Relaxed surfaces of NdRh2As2 (P4/nmm)

Miller indices refer to the conventional cell with roughly a = 4.3 Å, c = 9.9 Å. A slab's termination, or an adsorbate's site, needn't be the most stable one. Unless it was free, the lattice is the bulk crystal's, which may come from another functional.

A (112) slab with C added as an adsorbate (12 As, 1 C, 6 Nd and 12 Rh atoms), relaxed in RPBE with the first 18 atoms held:
31
Lattice="6.1141 0 0 0 11.7948 0 0 0 22.1025" pbc="T T F"
As 1.723 2.809 6.72
As 4.391 2.809 6.72
Rh 0 4.594 6.808
As 0 10.645 6.807
Nd 3.057 5.68 7.297
Nd 3.057 11.72 7.419
Rh 1.427 8.789 7.516
Rh 4.687 8.789 7.516
Rh 0 1.118 7.792
As 0 6.787 7.761
Rh 3.057 2.922 8.953
As 3.057 9.068 9.278
Nd 0 3.983 9.586
As 1.491 1.143 9.801
As 4.623 1.143 9.801
Rh 1.536 7.041 9.801
Rh 4.578 7.041 9.801
Nd 0 10.099 10.017
As 3.057 5.042 10.219
Rh 3.057 11.183 10.645
Rh 0 1.213 11.798
As 0 7.443 11.851
Nd 3.057 2.396 12.193
Rh 1.517 5.468 12.225
Rh 4.597 5.468 12.225
Nd 3.057 8.477 12.388
As 0 3.509 12.743
Rh 0 9.634 12.801
As 1.734 11.38 12.893
As 4.38 11.38 12.893
C 3.057 5.883 13.143

A (112) slab with CH3 added as an adsorbate (12 As, 1 C, 3 H, 6 Nd and 12 Rh atoms), relaxed in RPBE with the first 18 atoms held:
34
Lattice="6.1141 0 0 0 11.7948 0 0 0 22.1025" pbc="T T F"
As 1.723 2.809 6.72
As 4.391 2.809 6.72
Rh 0 4.594 6.808
As 0 10.645 6.807
Nd 3.057 5.68 7.297
Nd 3.057 11.72 7.419
Rh 1.427 8.789 7.516
Rh 4.687 8.789 7.516
Rh 0 1.118 7.792
As 0 6.787 7.761
Rh 3.057 2.922 8.953
As 3.057 9.068 9.278
Nd 0 3.983 9.586
As 1.491 1.143 9.801
As 4.623 1.143 9.801
Rh 1.536 7.041 9.801
Rh 4.578 7.041 9.801
Nd 0 10.099 10.017
As 3.058 5.012 10.303
Rh 3.049 11.151 10.669
Rh 0.022 1.208 11.801
As 0.021 7.288 11.803
Rh 1.469 5.313 12.099
Rh 4.696 5.277 12.062
Nd 3.049 2.357 12.188
Nd 3.051 8.424 12.369
As 4.532 11.318 12.737
As 0.027 3.455 12.794
As 1.465 11.106 12.755
Rh 5.875 9.245 13.163
H 4.272 7.26 14.508
C 4.566 8.322 14.635
H 3.681 8.917 14.946
H 5.247 8.338 15.499

A (112) slab with CH3 added as an adsorbate (12 As, 1 C, 3 H, 6 Nd and 12 Rh atoms), relaxed in RPBE with the first 18 atoms held:
34
Lattice="6.1141 0 0 0 11.7948 0 0 0 22.1025" pbc="T T F"
As 1.723 2.809 6.72
As 4.391 2.809 6.72
Rh 0 4.594 6.808
As 0 10.645 6.807
Nd 3.057 5.68 7.297
Nd 3.057 11.72 7.419
Rh 1.427 8.789 7.516
Rh 4.687 8.789 7.516
Rh 0 1.118 7.792
As 0 6.787 7.761
Rh 3.057 2.922 8.953
As 3.057 9.068 9.278
Nd 0 3.983 9.586
As 1.491 1.143 9.801
As 4.623 1.143 9.801
Rh 1.536 7.041 9.801
Rh 4.578 7.041 9.801
Nd 0 10.099 10.017
As 3.056 5.034 10.321
Rh 3.057 11.148 10.647
Rh 0 1.166 11.801
As 0 7.253 11.829
Rh 1.408 5.25 12.076
Rh 4.705 5.25 12.075
Nd 3.056 2.336 12.161
Nd 3.056 8.369 12.295
Rh 6.112 9.423 12.821
As 1.699 11.245 12.848
As 4.413 11.246 12.85
As 6.112 3.417 12.998
C 6.101 3.186 15.019
H 0.885 2.636 15.328
H 5.215 2.609 15.312
H 6.082 4.178 15.482

A (112) slab (12 As, 6 Nd and 12 Rh atoms), relaxed in RPBE with the first 18 atoms held:
30
Lattice="6.1141 0 0 0 11.7948 0 0 0 22.1025" pbc="T T F"
As 1.723 2.809 6.72
As 4.391 2.809 6.72
Rh 0 4.594 6.808
As 0 10.645 6.807
Nd 3.057 5.68 7.297
Nd 3.057 11.72 7.419
Rh 1.427 8.789 7.516
Rh 4.687 8.789 7.516
Rh 0 1.118 7.792
As 0 6.787 7.761
Rh 3.057 2.922 8.953
As 3.057 9.068 9.278
Nd 0 3.983 9.586
As 1.491 1.143 9.801
As 4.623 1.143 9.801
Rh 1.536 7.041 9.801
Rh 4.578 7.041 9.801
Nd 0 10.099 10.017
As 3.058 5.016 10.325
Rh 3.056 11.159 10.647
Rh 0 1.169 11.807
As 0.002 7.296 11.845
Rh 1.427 5.29 12.088
Rh 4.687 5.293 12.09
Nd 3.057 2.36 12.186
Nd 3.061 8.4 12.302
As 6.113 3.434 12.803
Rh 0.009 9.489 12.801
As 1.731 11.271 12.885
As 4.397 11.266 12.869
